Relaxed structures from a DFT study of the aqueous cleavage of the Si-O bond of Si(CH2CH2CF3)(OH)2-OSiH3 (a cluster model of a low-k film or a silane's monolayer) by F⁻; 3 further explicit waters

They can include metastable forms and fragments. Learned potentials proposed many of the starting structures.

The reactants' complex (3 C, 4 F, 15 H, 6 O and 2 Si atoms, charge -1, singlet), relaxed in B3LYP-D4 in a continuum of water:
30
pbc="F F F"
O 0.265 0.438 1.789
Si 0.17 0.309 0.159
O -1.296 0.677 -0.443
C 1.431 1.464 -0.564
C 1.419 1.528 -2.096
C 2.445 2.478 -2.662
F 2.405 2.516 -4.017
F 3.716 2.142 -2.33
F 2.271 3.755 -2.241
O 0.514 -1.263 -0.259
Si 1.79 -2.292 -0.461
F -3.387 -0.569 0.25
O -3.691 0.227 2.698
O -1.931 -2.669 0.817
O -1.365 -1.214 3.16
H -0.305 -0.166 2.344
H -2.133 0.181 -0.169
H 1.245 2.465 -0.139
H 2.424 1.15 -0.201
H 1.628 0.546 -2.547
H 0.443 1.863 -2.477
H 1.24 -3.646 -0.694
H 2.645 -2.299 0.752
H 2.603 -1.869 -1.628
H -3.62 -0.03 1.734
H -3.549 1.185 2.717
H -2.556 -1.933 0.574
H -1.112 -2.435 0.347
H -1.523 -1.869 2.44
H -2.188 -0.67 3.146

The products' complex (3 C, 4 F, 15 H, 6 O and 2 Si atoms, charge -1, singlet), relaxed in B3LYP-D4 in a continuum of water:
30
pbc="F F F"
O -0.734 1.087 0.874
Si -0.697 0.017 -0.355
O 0.761 -0.179 -1.022
C -1.973 0.446 -1.624
C -3.382 0.643 -1.051
C -4.412 0.983 -2.098
F -4.557 0.012 -3.032
F -4.119 2.119 -2.778
F -5.639 1.172 -1.554
O 2.809 0.091 0.452
Si 4.09 0.989 0.047
F -1.133 -1.432 0.289
O 1.256 0.548 2.565
O 0.541 -2.205 2.631
O 2.88 -2.429 1.212
H -0.029 0.977 1.578
H 1.612 -0.061 -0.445
H -1.635 1.364 -2.133
H -1.972 -0.354 -2.383
H -3.406 1.462 -0.316
H -3.746 -0.265 -0.544
H 4.342 2.092 1.024
H 5.351 0.188 -0.019
H 3.927 1.636 -1.291
H 1.925 0.428 1.829
H 0.997 -0.374 2.783
H -0.156 -2.119 1.96
H 1.363 -2.381 2.107
H 2.828 -2.975 0.414
H 2.908 -1.479 0.882

An intermediate (3 C, 4 F, 15 H, 6 O and 2 Si atoms, charge -1, singlet), relaxed in B3LYP-D4 in a continuum of water:
30
pbc="F F F"
O 0.903 2.902 0.121
Si 0.296 1.464 -0.527
O -1.16 1.432 -1.411
C 1.332 -0.116 -0.432
C 1.257 -0.983 0.824
C 2.146 -2.199 0.758
F 3.461 -1.894 0.608
F 1.835 -3.027 -0.272
F 2.065 -2.955 1.884
O -0.62 1.2 0.986
Si -0.582 1.954 2.434
F 1.078 1.847 -2.056
O -1.236 -0.484 -3.348
O -1.633 -2.45 -1.348
O -2.334 -0.915 0.891
H 1.488 3.372 -0.49
H -1.717 -0.141 0.947
H 1.056 -0.716 -1.315
H 2.375 0.196 -0.604
H 1.562 -0.428 1.723
H 0.242 -1.361 1.002
H 0.78 1.986 3.03
H -1.099 3.347 2.376
H -1.462 1.188 3.358
H -0.349 -0.535 -3.733
H -1.187 0.262 -2.698
H -1.931 1.282 -0.846
H -1.476 -1.803 -2.069
H -3.214 -0.525 0.782
H -1.875 -1.899 -0.571

A reactant or product on its own (3 C, 3 F, 9 H, 3 O and 2 Si atoms, singlet), relaxed in B3LYP-D4 in a continuum of water:
20
pbc="F F F"
O -0.792 2.038 1.823
Si 0.212 1.144 0.87
O 1.757 1.158 1.431
C -0.317 -0.629 0.783
C 0.558 -1.507 -0.119
C 0.096 -2.942 -0.183
F 0.895 -3.696 -0.977
F 0.086 -3.548 1.03
F -1.16 -3.069 -0.678
O 0.158 1.873 -0.585
Si -0.651 2.326 -1.943
H -0.888 1.791 2.756
H 2.221 2.004 1.524
H -0.327 -1.026 1.813
H -1.362 -0.64 0.431
H 0.568 -1.137 -1.156
H 1.601 -1.532 0.231
H -1.427 1.18 -2.474
H -1.574 3.444 -1.63
H 0.345 2.767 -2.946

A reactant or product on its own (3 C, 4 F, 6 H, 2 O and 1 Si atoms, singlet), relaxed in B3LYP-D4 in a continuum of water:
16
pbc="F F F"
O 0.084 2.099 -1.55
Si 0.597 0.554 -1.608
O 2.218 0.56 -1.394
F 0.307 -0.051 -3.083
C -0.363 -0.46 -0.404
C -0.202 -0.011 1.054
C -0.995 -0.852 2.024
F -2.327 -0.831 1.774
F -0.629 -2.157 2.011
F -0.84 -0.426 3.301
H 0.579 2.805 -1.994
H 2.726 -0.262 -1.478
H -0.04 -1.508 -0.525
H -1.423 -0.42 -0.707
H 0.847 -0.066 1.381
H -0.539 1.027 1.196
